Relaxed structures from a DFT study of perovskite SrHfO3 with 1 Sr vacancy and 1 O vacancy in 8 formula units; lowest arrangement found, stress-free

They can include metastable forms, forms that only their symmetry keeps from distorting, and reference structures, such as a clean host or a free molecule. Many lattices were held, and may come from another functional. Learned potentials proposed many of the starting structures, and made any amorphous part.

A crystal, started in the perovskite structure (8 Hf, 23 O and 7 Sr atoms), loosely relaxed in PBEsol with the lattice free:
38
Lattice="8.113 -0.0092 0.0058 -0.0092 8.1226 0.0196 0.0059 0.0197 8.1917" pbc="T T T"
O 5.92 1.848 0.009
Sr 8.037 3.995 0.049
O 6.446 6.217 0.041
O 1.655 6.393 0.016
Sr 7.944 0.141 0.154
O 8.088 2.21 1.8
O 5.805 4.058 1.765
O 2.284 4.135 1.902
Hf 2.016 6.165 1.914
Hf 2.021 2.045 2.063
Hf 6.044 2.013 2.052
Hf 6.073 6.072 2.115
O 6.322 8.103 2.34
O 4.035 1.931 2.428
O 0.073 5.842 2.431
O 3.985 6.252 2.436
O 1.774 8.122 2.416
Sr 4.144 0.039 4.033
Sr 4.159 3.99 4.002
O 1.711 2.319 4.095
O 6.295 2.289 4.107
O 6.013 5.698 4.137
Sr 8.08 0.11 4.186
Sr 8.02 4.071 4.274
O 2.209 8.069 5.627
O 0.067 6.255 5.757
O 5.939 8.078 5.785
O 4.047 2.32 5.911
Hf 2.028 1.996 6.116
O 4.016 5.752 6.136
Hf 6.057 1.964 6.167
O 1.755 4.119 6.227
Hf 6.077 6.078 6.181
Hf 2.021 6.166 6.32
O 8.11 1.685 6.356
O 6.361 4.022 6.412
Sr 4.091 3.779 8.086
O 2.153 2.032 8.18

A crystal, started in the perovskite structure (Hf8Sr7O23), relaxed in PBEsol with the lattice free:
{"group": "Pm", "cell": {"a": 8.128, "b": 8.178, "c": 8.143, "beta": 90.53}, "sites": [["Hf", "2c", 0.2407, 0.2272, 0.2521], ["Hf", "2c", 0.2464, 0.2526, 0.7527], ["Hf", "2c", 0.7411, 0.254, 0.7523], ["Hf", "2c", 0.7456, 0.2541, 0.2534], ["O", "1a", 0.1848, 0, 0.2049], ["O", "1a", 0.2624, 0, 0.8082], ["O", "1a", 0.7168, 0, 0.7287], ["O", "1a", 0.7844, 0, 0.2802], ["O", "1b", 0.2053, 0.5, 0.7217], ["O", "1b", 0.7156, 0.5, 0.2054], ["O", "1b", 0.7767, 0.5, 0.7855], ["O", "2c", 0.0056, 0.3103, 0.2722], ["O", "2c", 0.2387, 0.3087, 0.0158], ["O", "2c", 0.2545, 0.2011, 0.5032], ["O", "2c", 0.4927, 0.2092, 0.2412], ["O", "2c", 0.4948, 0.2635, 0.7893], ["O", "2c", 0.752, 0.2645, 0.5039], ["O", "2c", 0.7671, 0.2147, 0.005], ["O", "2c", 0.9957, 0.2164, 0.7492], ["Sr", "1a", 0.5097, 0, 0.4977], ["Sr", "1a", 0.5171, 0, 0.9878], ["Sr", "1a", 0.9815, 0, 0.9743], ["Sr", "1a", 0.983, 0, 0.5192], ["Sr", "1b", 0.4943, 0.5, 0.9892], ["Sr", "1b", 0.9703, 0.5, 0.5181], ["Sr", "1b", 0.9921, 0.5, 0.0109]]}

A crystal, started in the perovskite structure (Hf8Sr7O23), relaxed in r2SCAN+rVV10 with the lattice free:
{"group": "Pm", "cell": {"a": 8.141, "b": 8.178, "c": 8.15, "beta": 90.43}, "sites": [["Hf", "2c", 0.2414, 0.2279, 0.2522], ["Hf", "2c", 0.246, 0.253, 0.7532], ["Hf", "2c", 0.7411, 0.2539, 0.7519], ["Hf", "2c", 0.7453, 0.2539, 0.254], ["O", "1a", 0.1886, 0, 0.2046], ["O", "1a", 0.2611, 0, 0.806], ["O", "1a", 0.7197, 0, 0.7311], ["O", "1a", 0.788, 0, 0.2755], ["O", "1b", 0.206, 0.5, 0.7226], ["O", "1b", 0.7159, 0.5, 0.2093], ["O", "1b", 0.7743, 0.5, 0.784], ["O", "2c", 0.0057, 0.309, 0.269], ["O", "2c", 0.242, 0.3081, 0.0157], ["O", "2c", 0.251, 0.2028, 0.5031], ["O", "2c", 0.4929, 0.2088, 0.2438], ["O", "2c", 0.4945, 0.2615, 0.784], ["O", "2c", 0.7543, 0.2618, 0.5038], ["O", "2c", 0.7626, 0.2182, 0.0049], ["O", "2c", 0.9955, 0.2192, 0.7525], ["Sr", "1a", 0.5068, 0, 0.5028], ["Sr", "1a", 0.5146, 0, 0.9896], ["Sr", "1a", 0.9789, 0, 0.9781], ["Sr", "1a", 0.9832, 0, 0.5194], ["Sr", "1b", 0.4977, 0.5, 0.9881], ["Sr", "1b", 0.972, 0.5, 0.5169], ["Sr", "1b", 0.9921, 0.5, 0.0082]]}

A crystal, started in the perovskite structure (Hf8Sr7O23), relaxed in LDA with the lattice free:
{"group": "Pm", "cell": {"a": 8.056, "b": 8.107, "c": 8.078, "beta": 90.56}, "sites": [["Hf", "2c", 0.2402, 0.2276, 0.2524], ["Hf", "2c", 0.2468, 0.2523, 0.7526], ["Hf", "2c", 0.7408, 0.254, 0.7524], ["Hf", "2c", 0.7463, 0.2544, 0.2527], ["O", "1a", 0.1814, 0, 0.2067], ["O", "1a", 0.2627, 0, 0.8111], ["O", "1a", 0.7147, 0, 0.7283], ["O", "1a", 0.7829, 0, 0.2814], ["O", "1b", 0.2048, 0.5, 0.7211], ["O", "1b", 0.7156, 0.5, 0.2019], ["O", "1b", 0.7784, 0.5, 0.7859], ["O", "2c", 0.0052, 0.3121, 0.2759], ["O", "2c", 0.2347, 0.309, 0.0155], ["O", "2c", 0.2581, 0.1985, 0.5034], ["O", "2c", 0.4926, 0.2097, 0.2373], ["O", "2c", 0.4949, 0.2642, 0.7952], ["O", "2c", 0.7487, 0.2647, 0.5036], ["O", "2c", 0.772, 0.2135, 0.0047], ["O", "2c", 0.9957, 0.2148, 0.745], ["Sr", "1a", 0.5127, 0, 0.4939], ["Sr", "1a", 0.5189, 0, 0.9876], ["Sr", "1a", 0.9843, 0, 0.5175], ["Sr", "1a", 0.9845, 0, 0.9719], ["Sr", "1b", 0.4913, 0.5, 0.9915], ["Sr", "1b", 0.9688, 0.5, 0.5204], ["Sr", "1b", 0.9904, 0.5, 0.0121]]}
